Relaxed structures from a DFT study of SiCl4 adsorbed on a free monolayer of MoSe2

They can include metastable forms and reference structures, such as a clean host or a free molecule. Learned potentials proposed many of the starting structures, and made any amorphous part.

A slab (Cl4Mo16Se32Si), relaxed in r2SCAN+rVV10 with the first atom held:
53
Lattice="13.2216 0 0 -6.6108 11.4502 0 0 0 24" pbc="T T F"
Se 1.653 0.954 5
Se 4.958 0.954 4.997
Se 8.264 0.953 4.996
Se 11.57 0.954 4.997
Se 0 3.815 4.997
Se 3.306 3.815 4.997
Se 6.611 3.816 4.997
Se 9.916 3.816 4.997
Se -1.652 6.678 4.997
Se 1.653 6.678 4.997
Se 4.958 6.678 4.996
Se 8.264 6.678 4.997
Se -3.306 9.541 4.997
Se 0 9.541 4.996
Se 3.305 9.541 4.996
Se 6.612 9.541 4.996
Mo -0.001 1.908 6.655
Mo 3.307 1.908 6.655
Mo 6.611 1.907 6.653
Mo 9.916 1.907 6.653
Mo -1.652 4.77 6.653
Mo 1.653 4.77 6.653
Mo 4.958 4.77 6.653
Mo 8.264 4.77 6.654
Mo -3.305 7.632 6.653
Mo 0 7.633 6.653
Mo 3.306 7.633 6.653
Mo 6.611 7.632 6.652
Mo -4.958 10.494 6.655
Mo -1.652 10.495 6.652
Mo 1.653 10.495 6.653
Mo 4.958 10.495 6.652
Se 1.653 0.953 8.308
Se 4.96 0.952 8.31
Se 8.264 0.953 8.309
Se 11.567 0.952 8.31
Se 0 3.818 8.311
Se 3.306 3.818 8.311
Se 6.611 3.815 8.31
Se 9.917 3.815 8.31
Se -1.653 6.678 8.31
Se 1.653 6.678 8.31
Se 4.958 6.678 8.31
Se 8.264 6.679 8.31
Se -3.304 9.54 8.31
Se 0 9.541 8.309
Se 3.306 9.541 8.309
Se 6.609 9.54 8.309
Cl 0 1.881 11.656
Cl 3.307 1.862 11.68
Cl -4.973 10.46 11.659
Si 1.643 0.916 12.335
Cl 1.628 0.907 14.357

A slab (Cl4Mo16Se32Si), relaxed in r2SCAN+rVV10 with the first atom held:
53
Lattice="13.2216 0 0 -6.6108 11.4502 0 0 0 24" pbc="T T F"
Se 1.653 0.954 5
Se 4.958 0.953 5.002
Se 8.263 0.953 5.001
Se 11.569 0.954 4.999
Se 0 3.816 5
Se 3.305 3.816 5
Se 6.61 3.815 5
Se 9.916 3.816 4.999
Se -1.652 6.679 5.001
Se 1.652 6.679 5.001
Se 4.957 6.679 5
Se 8.264 6.679 4.999
Se -3.305 9.541 5.001
Se 0 9.541 5.003
Se 3.304 9.541 5.001
Se 6.611 9.541 4.999
Mo 0 1.908 6.657
Mo 3.306 1.908 6.657
Mo 6.611 1.908 6.658
Mo 9.915 1.908 6.655
Mo -1.653 4.77 6.656
Mo 1.653 4.77 6.656
Mo 4.958 4.77 6.655
Mo 8.263 4.771 6.655
Mo -3.306 7.633 6.657
Mo 0 7.632 6.659
Mo 3.305 7.633 6.657
Mo 6.611 7.632 6.655
Mo -4.958 10.495 6.656
Mo -1.653 10.495 6.659
Mo 1.653 10.495 6.659
Mo 4.958 10.495 6.655
Se 1.654 0.952 8.311
Se 4.957 0.954 8.315
Se 8.264 0.955 8.315
Se 11.566 0.952 8.31
Se -0.001 3.818 8.311
Se 3.306 3.817 8.313
Se 6.611 3.817 8.312
Se 9.914 3.817 8.311
Se -1.654 6.677 8.315
Se 1.653 6.678 8.315
Se 4.959 6.678 8.312
Se 8.262 6.678 8.312
Se -3.307 9.541 8.315
Se 0 9.541 8.315
Se 3.307 9.541 8.315
Se 6.611 9.539 8.311
Cl 1.617 2.848 11.677
Cl 11.533 2.854 11.655
Cl 6.57 11.438 11.67
Si -0.042 1.898 12.341
Cl -0.057 1.9 14.361
